Relaxed structures from a DFT study of N on O's site in amorphous In-Ga oxide (In:Ga = 2:1)

They can include metastable forms and reference structures, such as a clean host or a free molecule. Learned potentials proposed many of the starting structures, and made any amorphous part.

A periodic cell (Ga24In48NO107, charge +1), relaxed in r2SCAN:
180
Lattice="13.2038 0 0 0 13.2038 0 0 0 13.2038" pbc="T T T"
In 4.023 5.528 0.048
O 12.06 0.386 0.068
O 11.037 3.082 0.083
In 7.734 5.341 0.149
O 0.121 5.494 0.126
In 2.477 1.569 0.153
O 9.9 5.604 0.305
In 5.623 2.598 0.448
O 8.914 0.58 0.513
Ga 4.837 10.74 0.472
O 12.197 8.142 0.746
O 3.008 10.389 0.702
O 5.857 4.671 0.916
O 7.79 7.371 0.927
Ga 12.327 2.012 1.027
O 8.341 3.478 1.005
In 10.253 7.528 0.96
In 12.531 10.152 0.979
Ga 2.049 11.936 1.193
In 10.511 12.563 1.177
O 3.638 2.88 1.308
Ga 2.721 8.645 1.274
O 6.236 0.905 1.558
In 0.025 6.552 1.842
O 2.85 0.21 2.05
In 10.07 4.214 2.075
O 3.72 5.407 2.112
O 5.313 11.094 2.24
O 0.709 11.242 2.206
O 1.282 8.168 2.433
O 11.807 0.642 2.51
O 11.358 6.011 2.524
O 11.203 10.931 2.453
O 11.896 3.173 2.589
O 3.939 8.38 2.626
In 8.062 1.028 2.677
Ga 2.757 3.757 2.691
O 8.863 12.318 2.651
Ga 5.492 5.192 2.822
O 9.665 8.254 2.803
Ga 7.86 7.405 2.859
In 4.886 13.021 2.852
O 1.371 2.476 3.046
O 1.377 5.219 3.082
In 9.202 10.343 3.086
O 8.703 5.642 3.219
O 9.426 2.385 3.442
O 6.212 6.766 3.466
O 6.522 3.855 3.579
In 2.888 6.798 3.592
O 7.44 9.135 3.591
In 5.376 9.618 3.722
In 12.592 12.181 3.67
Ga 2.307 1.068 3.829
Ga 11.085 1.691 3.906
In 0.07 3.861 4.111
O 6.401 0.63 4.179
O 3.609 2.876 4.241
In 0.822 9.2 4.296
In 10.552 6.611 4.377
O 4.284 5.495 4.53
O 3.695 0.051 4.592
Ga 7.977 4.514 4.718
O 0.968 0.127 4.799
In 5.66 2.456 4.844
O 11.272 0.041 5.037
O 12.224 7.988 4.98
O 12.656 10.57 4.96
O 2.433 10.271 5.089
O 9.725 10.482 5.088
O 6.484 11.057 5.144
O 12.144 5.304 5.18
O 1.832 7.54 5.231
O 12.073 2.525 5.312
Ga 5.525 6.657 5.434
N 4.791 8.494 5.431
O 9.567 5.009 5.559
Ga 11.232 9.436 5.616
Ga 6.809 12.734 5.7
O 9.577 7.939 5.826
O 8.452 0.369 5.936
O 7.483 3.004 5.883
In 7.82 9.546 5.922
In 3.406 4.227 6.034
O 1.373 4.37 5.994
O 7.059 5.693 5.965
In 2.466 12.179 6.108
In 0.29 6.48 6.209
O 6.026 8.377 6.318
Ga 3.277 9.166 6.382
In 9.986 12.216 6.394
In 12.745 0.741 6.468
In 11.048 4.006 6.656
O 4.869 2.856 6.8
O 4.629 5.731 6.992
Ga 8.363 1.867 7.137
In 8.702 6.565 7.199
O 11.249 10.198 7.308
O 5.991 13.201 7.32
O 2.997 0.643 7.399
O 3.425 10.742 7.425
O 8.476 11.081 7.379
O 0.75 12.365 7.487
O 10.119 2.364 7.559
Ga 4.665 1.203 7.737
In 6.21 4.445 7.684
Ga 0.972 3.736 7.8
O 2.789 8.067 7.801
O 0.468 1.991 7.865
O 12.664 4.74 7.881
O 7.956 8.486 7.929
O 11.315 12.975 7.914
O 0.016 7.377 8.046
O 10.1 5.281 8.165
O 7.489 3.057 8.537
O 2.582 4.294 8.508
In 9.697 9.637 8.596
In 12.547 11.274 8.643
O 8.376 0.591 8.711
In 3.706 6.331 8.74
O 7.438 5.812 8.816
In 7.265 11.955 8.886
In 1.57 0.519 8.992
Ga 1.372 8.223 8.976
O 5.787 10.42 9.096
Ga 3.973 10.741 9.141
In 11.813 6.18 9.208
In 10.414 1.164 9.323
O 10.34 7.8 9.322
Ga 6.749 8.813 9.303
O 4.912 1.729 9.516
O 5.03 4.818 9.641
O 5.284 7.636 9.616
O 0.664 9.793 9.605
In 8.867 4.427 9.693
O 3.166 12.356 9.907
O 8.276 10.345 10.038
In 7.145 1.727 10.104
O 11.167 10.368 10.096
O 2.363 7.122 10.217
In 3.583 3.354 10.301
O 0.191 12.439 10.374
O 1.894 2.021 10.473
Ga 6.305 6.078 10.468
O 12.145 1.648 10.571
O 9.253 2.561 10.589
O 3.305 9.886 10.642
O 6.579 12.918 10.683
O 13.052 4.423 10.844
O 10.275 5.652 10.834
Ga 9.446 7.353 10.846
O 7.583 7.759 10.818
O 12.756 7.12 10.9
O 10.266 12.969 10.955
In 4.529 0.161 11.103
Ga 0.309 2.682 11.209
In 12.404 9.099 11.177
In 1.72 11.184 11.242
O 7.512 4.902 11.351
Ga 12.042 0.007 11.495
In 4.096 8.172 11.455
In 9.647 11.014 11.501
In 1.227 5.982 11.626
O 2.827 4.609 11.849
O 5.328 6.556 12.039
O 4.172 1.954 12.118
O 7.007 1.86 12.213
In 11.571 4.91 12.347
O 9.719 8.516 12.277
O 0.568 9.969 12.478
In 9.15 2.343 12.648
In 7.485 8.918 12.664
O 2.041 12.745 12.742
O 5.446 9.297 12.775
O 11.137 11.108 12.924
O 5.069 12.374 12.912
In 7.135 12.887 12.892
O 8.043 10.953 12.954
O 0.617 2.438 13.098
O 2.794 7.411 13.092

A periodic cell (Ga24In48NO107, charge +1), relaxed in HSE06:
180
Lattice="13.2038 0 0 0 13.2038 0 0 0 13.2038" pbc="T T T"
O 12.018 0.396 0.038
In 2.465 1.542 0.144
O 11.032 3.089 0.063
O 0.115 5.537 0.109
In 4.039 5.554 0.053
In 7.74 5.345 0.16
O 9.922 5.62 0.323
In 5.586 2.586 0.449
O 8.889 0.586 0.494
Ga 4.831 10.753 0.48
O 3.005 10.373 0.706
O 12.197 8.148 0.837
O 5.854 4.651 0.907
O 7.775 7.361 0.927
In 12.489 10.158 0.926
Ga 12.302 2.002 0.999
O 8.371 3.511 1.001
In 10.262 7.534 0.967
Ga 2.015 11.899 1.164
In 10.484 12.573 1.165
O 3.618 2.817 1.327
Ga 2.747 8.636 1.298
O 6.217 0.919 1.58
In 0.029 6.538 1.85
O 2.806 0.162 2.036
In 10.086 4.217 2.076
O 3.734 5.385 2.11
O 0.657 11.23 2.152
O 5.269 11.111 2.259
O 11.165 10.93 2.42
O 11.802 0.613 2.493
O 1.313 8.126 2.455
O 11.905 3.146 2.573
O 11.387 5.975 2.56
O 8.835 12.304 2.622
In 8.046 1.003 2.679
Ga 2.794 3.721 2.723
O 3.95 8.379 2.655
Ga 5.497 5.206 2.834
O 9.661 8.254 2.794
Ga 7.876 7.411 2.855
In 4.868 13.039 2.866
O 1.413 2.453 3.146
O 1.386 5.173 3.075
In 9.203 10.344 3.092
O 8.74 5.652 3.242
O 9.432 2.341 3.404
O 6.243 6.769 3.469
O 6.55 3.898 3.596
In 2.873 6.782 3.573
O 7.446 9.149 3.574
In 12.537 12.124 3.65
In 5.397 9.619 3.719
Ga 2.2 0.921 3.77
Ga 11.087 1.664 3.885
In 0.066 3.842 4.11
O 6.373 0.644 4.199
O 3.72 2.989 4.247
In 0.814 9.149 4.327
In 10.567 6.589 4.391
O 4.293 5.571 4.532
O 3.632 0.043 4.567
Ga 7.982 4.556 4.734
O 0.91 0.027 4.783
In 5.702 2.494 4.854
O 12.616 10.501 4.904
O 11.263 0.02 5.025
O 12.216 7.944 5.021
O 2.393 10.242 5.144
O 9.716 10.482 5.091
O 6.506 11.074 5.14
O 12.158 5.264 5.201
O 1.819 7.496 5.213
O 12.06 2.504 5.297
Ga 5.535 6.687 5.437
N 4.841 8.53 5.454
O 9.574 5.025 5.586
Ga 11.204 9.397 5.626
Ga 6.806 12.747 5.713
O 9.585 7.943 5.825
O 7.503 3.029 5.891
In 7.828 9.574 5.93
O 8.446 0.382 5.953
In 3.433 4.253 5.993
O 1.404 4.391 6.027
O 7.061 5.721 5.983
In 2.461 12.158 6.129
In 0.303 6.45 6.205
O 6.048 8.418 6.324
Ga 3.312 9.175 6.401
In 9.975 12.223 6.385
In 12.738 0.733 6.45
In 11.048 4.006 6.671
O 4.875 2.867 6.806
O 4.633 5.725 6.999
Ga 8.361 1.884 7.148
In 8.699 6.573 7.197
O 5.992 0.007 7.329
O 11.248 10.191 7.305
O 3.019 0.605 7.411
O 3.45 10.743 7.44
O 8.48 11.094 7.379
O 0.746 12.373 7.481
O 10.11 2.386 7.579
Ga 4.67 1.218 7.74
In 6.202 4.458 7.708
O 0.51 1.98 7.812
Ga 0.985 3.738 7.808
O 2.805 8.049 7.787
O 12.643 4.69 7.918
O 7.984 8.492 7.938
O 11.307 12.987 7.889
O 0.041 7.323 8.043
O 10.093 5.312 8.178
O 7.482 3.074 8.551
O 2.56 4.315 8.573
In 9.709 9.644 8.601
In 12.541 11.292 8.619
O 8.367 0.611 8.718
In 3.711 6.322 8.748
O 7.439 5.819 8.82
In 7.278 11.967 8.889
In 1.576 0.526 8.976
Ga 1.388 8.202 8.953
O 5.806 10.429 9.119
In 11.811 6.177 9.206
Ga 3.992 10.751 9.157
In 10.402 1.173 9.319
Ga 6.756 8.812 9.297
O 10.39 7.843 9.382
O 4.905 1.746 9.522
O 0.67 9.784 9.541
O 5.289 7.643 9.618
In 8.866 4.445 9.703
O 5.032 4.826 9.655
O 3.178 12.357 9.92
O 8.308 10.381 10.018
In 7.142 1.743 10.109
O 11.183 10.4 10.083
O 2.373 7.124 10.216
In 3.569 3.364 10.307
O 0.196 12.442 10.351
O 12.146 1.645 10.543
O 1.883 2.023 10.455
Ga 6.305 6.094 10.472
O 9.235 2.575 10.6
O 3.299 9.887 10.64
O 6.577 12.941 10.674
O 10.282 5.663 10.842
O 7.593 7.797 10.813
O 13.054 4.413 10.873
O 12.781 7.115 10.875
Ga 9.451 7.363 10.866
O 10.272 12.969 10.92
In 4.536 0.172 11.095
In 12.43 9.091 11.062
Ga 0.303 2.67 11.204
In 1.712 11.186 11.218
O 7.535 4.956 11.36
Ga 12.036 0.01 11.468
In 4.102 8.187 11.462
In 9.647 11.03 11.486
In 1.233 5.963 11.607
O 2.848 4.624 11.864
O 5.327 6.575 12.036
O 4.147 1.94 12.12
O 6.985 1.876 12.217
O 9.697 8.506 12.311
In 11.572 4.919 12.353
O 0.509 9.987 12.414
In 9.134 2.356 12.655
In 7.483 8.92 12.674
O 2.029 12.725 12.728
O 5.45 9.312 12.788
O 8.024 10.96 12.91
O 11.089 11.131 12.927
O 5.079 12.375 12.901
In 7.13 12.889 12.87
O 0.613 2.406 13.092
O 2.831 7.426 13.105

A periodic cell (Ga24In48NO107, net moment 1 μB), relaxed in r2SCAN:
180
Lattice="13.2038 0 0 0 13.2038 0 0 0 13.2038" pbc="T T T"
O 11.006 3.048 0.028
In 4.078 5.547 0.032
O 12.062 0.388 0.057
In 7.197 9.1 0.126
In 2.391 1.501 0.184
O 0.102 5.693 0.171
In 7.671 5.445 0.286
In 5.476 2.483 0.41
O 8.862 0.652 0.516
O 10.096 5.627 0.621
Ga 4.669 10.879 0.573
O 2.882 10.377 0.701
O 5.763 4.463 0.757
In 10.247 7.674 0.846
In 12.441 10.171 0.891
Ga 12.278 2.003 0.97
O 8.36 3.577 1.082
In 10.442 12.613 1.118
O 12.159 8.185 1.234
Ga 1.871 11.864 1.194
Ga 2.833 8.616 1.262
O 3.59 2.628 1.506
O 6.2 0.9 1.59
O 6.73 6.53 1.953
In 0.056 6.557 1.998
O 2.609 0.131 2.069
O 3.765 5.338 2.111
In 10.085 4.205 2.209
O 7.3 9.351 2.263
O 11.058 10.922 2.319
O 0.601 11.105 2.252
O 1.459 8.105 2.45
O 5.062 11.202 2.355
O 11.751 0.558 2.503
O 11.922 3.04 2.548
O 4.116 8.385 2.567
In 8.026 1.094 2.685
Ga 5.635 5.228 2.702
O 8.838 12.407 2.676
Ga 2.814 3.763 2.8
O 9.625 8.211 2.822
In 9.084 10.378 2.946
In 4.764 13.161 2.883
O 11.687 5.611 2.956
Ga 7.938 7.411 3.025
O 1.452 5.262 3.202
O 1.425 2.572 3.32
O 9.434 2.4 3.475
O 8.857 5.683 3.464
O 6.659 3.966 3.615
In 3.044 6.817 3.572
In 12.415 12.104 3.644
In 5.557 9.558 3.661
Ga 2.033 0.92 3.759
Ga 11.095 1.67 3.886
In 13.137 4.019 4.093
In 0.853 9.279 4.142
O 6.337 0.668 4.221
O 4.874 6.067 4.265
O 3.846 3.408 4.353
In 10.647 6.524 4.547
O 3.566 0.271 4.584
O 7.116 8.045 4.582
O 0.819 13.191 4.776
In 5.723 2.573 4.859
Ga 8.041 4.582 4.872
O 12.365 7.956 4.876
O 12.601 10.516 4.897
O 11.216 0.041 5.037
O 9.71 10.406 4.952
O 6.697 10.953 4.988
O 2.384 10.33 5.082
O 1.995 7.663 5.194
O 12.056 2.546 5.281
O 12.19 5.313 5.533
Ga 5.737 6.931 5.633
N 4.762 8.604 5.576
Ga 11.248 9.347 5.561
Ga 6.837 12.68 5.632
O 9.601 5.019 5.797
O 8.441 0.344 5.934
O 7.523 3.032 5.921
In 7.988 9.481 5.909
O 9.833 7.947 6.013
O 1.4 4.538 6.109
O 7.127 5.78 6.143
In 2.431 12.177 6.126
In 3.41 4.219 6.231
In 0.46 6.605 6.176
Ga 3.099 9.097 6.381
In 9.992 12.169 6.364
In 12.698 0.745 6.451
In 11.1 3.948 6.817
O 4.928 2.834 6.858
O 4.641 5.772 6.945
Ga 8.367 1.851 7.148
O 11.221 10.239 7.204
O 5.959 13.079 7.25
O 8.487 11.051 7.336
O 3.038 0.571 7.425
In 8.839 6.584 7.409
O 3.302 10.67 7.445
O 0.733 12.376 7.475
O 10.135 2.264 7.55
Ga 4.702 1.158 7.721
O 0.586 1.96 7.728
Ga 0.981 3.739 7.834
In 6.24 4.477 7.762
O 2.591 7.962 7.807
O 7.694 8.458 7.75
O 11.303 12.966 7.895
O 13.107 7.284 8.015
O 12.604 4.456 8.239
O 10.114 5.149 8.347
O 2.653 4.249 8.485
In 9.699 9.599 8.518
O 7.507 3.052 8.567
In 12.541 11.262 8.586
O 8.333 0.569 8.696
In 3.739 6.38 8.745
In 7.231 11.947 8.834
O 7.463 5.803 8.905
In 1.551 0.515 8.985
Ga 1.205 8.067 9.109
O 5.733 10.448 9.072
Ga 3.91 10.723 9.134
O 10.095 7.689 9.205
In 10.391 1.129 9.337
In 11.786 6.108 9.286
Ga 6.774 8.883 9.36
O 4.913 1.697 9.515
O 5.258 7.688 9.603
O 0.623 9.77 9.568
O 5.045 4.859 9.677
In 8.859 4.446 9.861
O 8.248 10.326 9.924
O 11.111 10.398 9.939
O 3.11 12.344 9.914
In 7.14 1.706 10.107
In 3.581 3.359 10.308
O 2.431 7.075 10.266
O 1.832 2.074 10.411
O 0.149 12.406 10.36
Ga 6.38 6.174 10.53
O 12.131 1.595 10.56
O 9.218 2.528 10.628
O 13.004 7.224 10.655
O 7.563 7.828 10.727
O 3.269 9.889 10.654
O 6.56 12.886 10.674
O 10.202 12.934 10.929
O 13.029 4.454 10.995
O 10.293 5.768 11.001
Ga 9.364 7.449 10.97
In 4.508 0.132 11.069
In 12.284 9.106 11.099
Ga 0.25 2.681 11.203
In 1.64 11.125 11.218
In 4.101 8.192 11.444
In 9.615 10.934 11.432
O 7.531 4.936 11.462
Ga 11.981 13.13 11.496
In 1.262 5.986 11.685
O 2.844 4.581 11.893
O 10.385 8.64 12.003
O 4.043 1.9 12.105
O 5.388 6.65 12.088
O 6.944 1.84 12.209
O 0.482 9.876 12.442
In 11.568 4.925 12.489
In 9.05 2.447 12.692
O 1.917 12.683 12.75
O 11.17 11.241 12.793
O 5.257 9.42 12.869
O 8.076 11 12.93
O 5.028 12.447 12.936
In 7.125 12.902 12.871
O 0.595 2.463 13.102
O 2.834 7.39 13.087
O 8.36 7.465 13.175

A periodic cell (Ga24In48NO107, net moment 1 μB), relaxed in HSE06:
180
Lattice="13.2038 0 0 0 13.2038 0 0 0 13.2038" pbc="T T T"
O 12.029 0.349 0.025
In 4.076 5.556 0.04
O 8.332 7.492 0.032
O 0.109 5.718 0.149
In 2.38 1.5 0.186
In 7.201 9.14 0.174
In 7.634 5.479 0.276
In 5.447 2.487 0.413
O 8.837 0.66 0.51
O 10.153 5.649 0.614
Ga 4.663 10.89 0.578
O 2.881 10.382 0.724
O 5.752 4.461 0.757
In 10.248 7.685 0.817
Ga 12.24 1.976 0.934
In 12.414 10.179 0.914
O 8.381 3.648 1.047
In 10.409 12.602 1.123
O 12.153 8.195 1.238
Ga 1.865 11.873 1.181
Ga 2.837 8.624 1.291
O 3.55 2.662 1.479
O 6.164 0.936 1.627
O 6.733 6.523 1.984
In 0.05 6.561 1.979
O 2.606 0.14 2.061
O 3.771 5.348 2.119
In 10.08 4.231 2.195
O 0.578 11.144 2.218
O 7.297 9.381 2.295
O 11.058 10.941 2.365
O 5.051 11.207 2.364
O 11.739 0.553 2.478
O 11.893 3.038 2.509
O 1.45 8.101 2.468
O 4.1 8.397 2.609
O 8.8 12.374 2.641
In 8.005 1.051 2.688
Ga 5.627 5.235 2.719
Ga 2.809 3.764 2.812
O 9.617 8.223 2.789
In 4.756 13.152 2.904
O 11.709 5.608 2.967
Ga 7.953 7.41 3.033
In 9.105 10.365 2.967
O 1.447 5.245 3.185
O 1.428 2.568 3.349
O 9.417 2.363 3.421
O 8.885 5.685 3.478
O 6.662 3.991 3.636
In 3.035 6.809 3.577
In 12.415 12.096 3.641
In 5.565 9.565 3.669
Ga 2.017 0.903 3.757
Ga 11.077 1.657 3.857
In 13.113 4.004 4.05
O 6.318 0.666 4.245
In 0.847 9.229 4.193
O 4.855 6.064 4.283
O 3.864 3.402 4.353
O 3.535 0.226 4.578
In 10.671 6.498 4.568
O 7.125 8.045 4.591
O 0.804 13.178 4.774
In 5.747 2.587 4.862
Ga 8.047 4.595 4.886
O 12.364 7.93 4.921
O 12.583 10.479 4.861
O 11.211 0.027 5.024
O 9.695 10.396 4.973
O 6.684 10.952 5.02
O 2.344 10.306 5.138
O 12.033 2.533 5.25
O 1.995 7.627 5.204
O 12.211 5.272 5.526
Ga 5.743 6.929 5.629
N 4.772 8.61 5.577
Ga 11.241 9.334 5.574
Ga 6.829 12.68 5.652
O 9.613 5.018 5.806
O 7.543 3.027 5.91
In 7.979 9.485 5.922
O 8.436 0.334 5.952
O 9.838 7.93 6.003
O 1.437 4.545 6.122
In 2.429 12.165 6.14
In 3.436 4.232 6.223
O 7.131 5.781 6.153
In 0.469 6.564 6.175
In 12.696 0.741 6.431
Ga 3.12 9.106 6.41
In 9.991 12.168 6.361
In 11.104 3.936 6.817
O 4.939 2.839 6.851
O 4.651 5.774 6.962
Ga 8.363 1.852 7.151
O 11.229 10.238 7.209
O 8.498 11.054 7.346
O 5.966 13.092 7.269
O 3.055 0.555 7.429
In 8.855 6.585 7.412
O 3.338 10.682 7.458
O 0.732 12.375 7.476
O 10.125 2.271 7.562
Ga 4.707 1.171 7.729
O 0.606 1.95 7.687
Ga 1 3.729 7.82
In 6.24 4.489 7.78
O 2.621 7.978 7.829
O 7.709 8.463 7.752
O 11.304 12.969 7.877
O 13.152 7.238 8.015
O 12.613 4.431 8.227
O 10.125 5.144 8.346
O 2.66 4.247 8.492
In 9.712 9.607 8.52
O 7.491 3.048 8.563
In 12.541 11.268 8.589
O 8.328 0.573 8.707
In 3.758 6.395 8.758
In 7.237 11.948 8.84
O 7.482 5.794 8.902
In 1.563 0.521 8.962
Ga 1.216 8.064 9.111
O 5.751 10.45 9.095
O 10.118 7.687 9.16
Ga 3.927 10.728 9.153
In 10.374 1.125 9.325
In 11.811 6.086 9.27
Ga 6.794 8.883 9.366
O 4.904 1.716 9.521
O 5.275 7.696 9.624
O 0.623 9.767 9.563
O 5.051 4.872 9.676
In 8.867 4.44 9.856
O 8.268 10.331 9.917
O 11.123 10.389 9.946
O 3.122 12.348 9.925
In 7.13 1.716 10.108
In 3.575 3.374 10.299
O 2.445 7.08 10.273
O 0.164 12.426 10.342
O 1.828 2.086 10.378
O 12.128 1.627 10.52
Ga 6.393 6.184 10.533
O 9.19 2.524 10.634
O 13.019 7.224 10.634
O 7.6 7.811 10.709
O 3.273 9.896 10.671
O 6.547 12.909 10.661
Ga 9.397 7.429 10.909
O 10.248 12.913 10.899
O 13.044 4.461 10.996
O 10.316 5.75 10.973
In 4.503 0.148 11.074
In 12.289 9.092 11.094
Ga 0.258 2.69 11.181
In 1.637 11.133 11.209
In 9.614 10.939 11.424
Ga 12.006 13.192 11.449
O 7.551 4.961 11.459
In 4.113 8.202 11.465
In 1.269 5.983 11.669
O 2.859 4.599 11.886
O 10.404 8.58 11.974
O 4.025 1.897 12.11
O 5.385 6.646 12.089
O 6.921 1.846 12.214
O 0.421 9.95 12.428
In 11.579 4.923 12.48
In 9.026 2.464 12.698
O 1.931 12.687 12.741
In 7.116 12.912 12.847
O 5.262 9.422 12.9
O 8.029 11.015 12.875
O 11.024 11.151 12.899
O 5.04 12.447 12.929
O 0.573 2.417 13.075
O 2.858 7.41 13.107
O 11.003 3.034 13.175

A periodic cell (Ga24In48NO107, charge -1), relaxed in r2SCAN:
180
Lattice="13.2038 0 0 0 13.2038 0 0 0 13.2038" pbc="T T T"
O 10.984 3.04 0.043
O 12.05 0.432 0.072
In 2.355 1.558 0.078
In 4.028 5.559 0.117
O 0.075 5.654 0.142
In 7.265 9.095 0.109
O 8.414 7.475 0.308
In 5.454 2.5 0.371
In 7.652 5.443 0.371
O 8.857 0.648 0.459
O 9.942 5.485 0.522
Ga 4.7 10.847 0.56
O 2.895 10.394 0.675
O 5.743 4.459 0.811
In 12.442 10.188 0.869
Ga 12.268 2.039 1.008
In 10.361 7.45 1.136
O 12.246 8.188 1.146
Ga 1.925 11.922 1.14
In 10.446 12.648 1.111
O 8.297 3.446 1.175
O 3.486 2.831 1.279
Ga 2.779 8.626 1.255
O 6.168 0.944 1.574
O 2.729 0.159 2.023
In 0.15 6.511 1.993
O 6.653 6.495 2.071
O 0.572 11.26 2.127
In 10.062 4.201 2.23
O 3.756 5.457 2.203
O 7.31 9.362 2.296
O 11.023 10.943 2.268
O 5.112 11.185 2.331
O 4.212 8.422 2.382
O 11.765 0.62 2.518
O 1.501 8.104 2.531
In 8.034 1.218 2.58
O 11.923 3.146 2.576
Ga 2.768 3.793 2.698
O 11.441 5.993 2.651
O 8.847 12.498 2.677
Ga 5.596 5.14 2.751
In 4.82 13.124 2.88
Ga 7.89 7.477 3.006
O 9.617 8.238 2.986
In 9.055 10.447 2.961
O 1.37 5.1 3.077
O 1.452 2.442 3.227
O 9.456 2.414 3.527
O 8.834 5.654 3.467
O 6.699 3.916 3.623
In 12.455 12.101 3.609
Ga 2.105 0.845 3.747
In 5.545 9.568 3.687
In 3.307 7.116 3.769
Ga 11.074 1.633 3.936
In 0.085 3.812 4.133
O 6.37 0.652 4.2
O 3.867 3.204 4.162
In 0.772 9.068 4.328
O 4.818 5.753 4.461
In 10.585 6.571 4.503
O 3.588 0.113 4.589
O 7.096 8.018 4.617
O 12.514 10.431 4.763
O 0.848 13.162 4.78
In 5.775 2.532 4.862
Ga 8.03 4.61 4.904
O 12.248 7.892 5.045
O 9.653 10.438 4.968
O 6.697 10.965 5.004
O 11.242 13.195 5.033
O 12.157 5.194 5.248
O 1.809 7.395 5.214
O 2.247 10.236 5.206
O 12.084 2.465 5.323
N 4.569 8.428 5.287
Ga 11.163 9.353 5.569
Ga 6.85 12.693 5.632
Ga 5.705 6.949 5.652
O 9.59 5.106 5.847
O 7.566 3.032 5.922
In 3.568 4.417 5.855
In 7.943 9.463 5.943
O 8.457 0.347 5.956
O 1.525 4.369 6.029
O 9.748 7.998 6.074
In 2.439 12.15 6.141
O 7.099 5.778 6.188
In 0.323 6.385 6.265
Ga 3.244 9.126 6.395
In 9.988 12.161 6.368
In 12.719 0.71 6.477
O 4.892 2.911 6.794
In 11.104 3.951 6.756
O 4.63 5.809 7.032
Ga 8.381 1.861 7.157
O 11.209 10.282 7.19
O 5.953 13.15 7.23
O 2.994 0.622 7.412
O 3.468 10.73 7.405
O 8.474 11.05 7.354
In 8.847 6.581 7.456
O 0.742 12.365 7.494
O 10.153 2.282 7.553
Ga 4.665 1.222 7.675
O 0.499 1.985 7.838
Ga 1.097 3.709 7.791
In 6.208 4.503 7.811
O 2.724 8.056 7.844
O 7.671 8.455 7.818
O 12.773 4.713 7.891
O 11.304 12.971 7.899
O 13.138 7.371 8.034
O 10.192 5.102 8.375
In 9.694 9.588 8.505
O 7.505 3.078 8.564
In 12.529 11.265 8.606
O 8.329 0.586 8.698
O 2.58 4.34 8.667
In 3.713 6.349 8.809
In 7.236 11.948 8.839
In 1.545 0.517 9.015
O 7.492 5.813 8.971
Ga 1.284 8.148 9.043
O 5.758 10.443 9.131
Ga 3.941 10.716 9.14
O 10.087 7.669 9.181
In 10.385 1.121 9.346
In 11.84 6.098 9.283
O 4.897 1.715 9.479
Ga 6.804 8.878 9.453
O 0.642 9.794 9.57
O 5.067 4.852 9.734
O 5.299 7.662 9.687
In 8.874 4.459 9.891
O 8.256 10.309 9.941
O 11.123 10.357 9.924
O 3.111 12.337 9.892
In 7.114 1.726 10.087
In 3.563 3.367 10.339
O 2.398 7.125 10.267
O 0.139 12.408 10.368
O 1.817 2.038 10.488
O 12.091 1.562 10.582
O 9.212 2.535 10.628
Ga 6.38 6.159 10.612
O 3.281 9.886 10.65
O 12.936 7.185 10.721
O 6.556 12.899 10.653
O 12.967 4.439 10.894
O 7.601 7.836 10.884
O 10.174 12.896 10.903
O 10.295 5.774 10.992
Ga 9.426 7.464 10.969
In 4.505 0.119 11.052
In 12.289 9.083 11.126
Ga 0.197 2.669 11.188
In 1.645 11.121 11.201
In 9.643 10.881 11.446
O 7.541 4.926 11.537
In 4.107 8.192 11.481
Ga 11.942 13.074 11.533
In 1.241 5.988 11.661
O 2.835 4.619 11.908
O 10.358 8.679 12.015
O 4.065 1.9 12.052
O 6.931 1.849 12.186
O 5.368 6.629 12.163
O 0.508 9.876 12.428
In 11.547 4.906 12.469
In 9.022 2.479 12.688
O 11.255 11.313 12.723
O 1.961 12.729 12.692
O 5.335 9.447 12.802
In 7.133 12.894 12.83
O 8.116 11.011 12.95
O 5.05 12.427 12.914
O 0.544 2.511 13.085
O 2.775 7.404 13.074
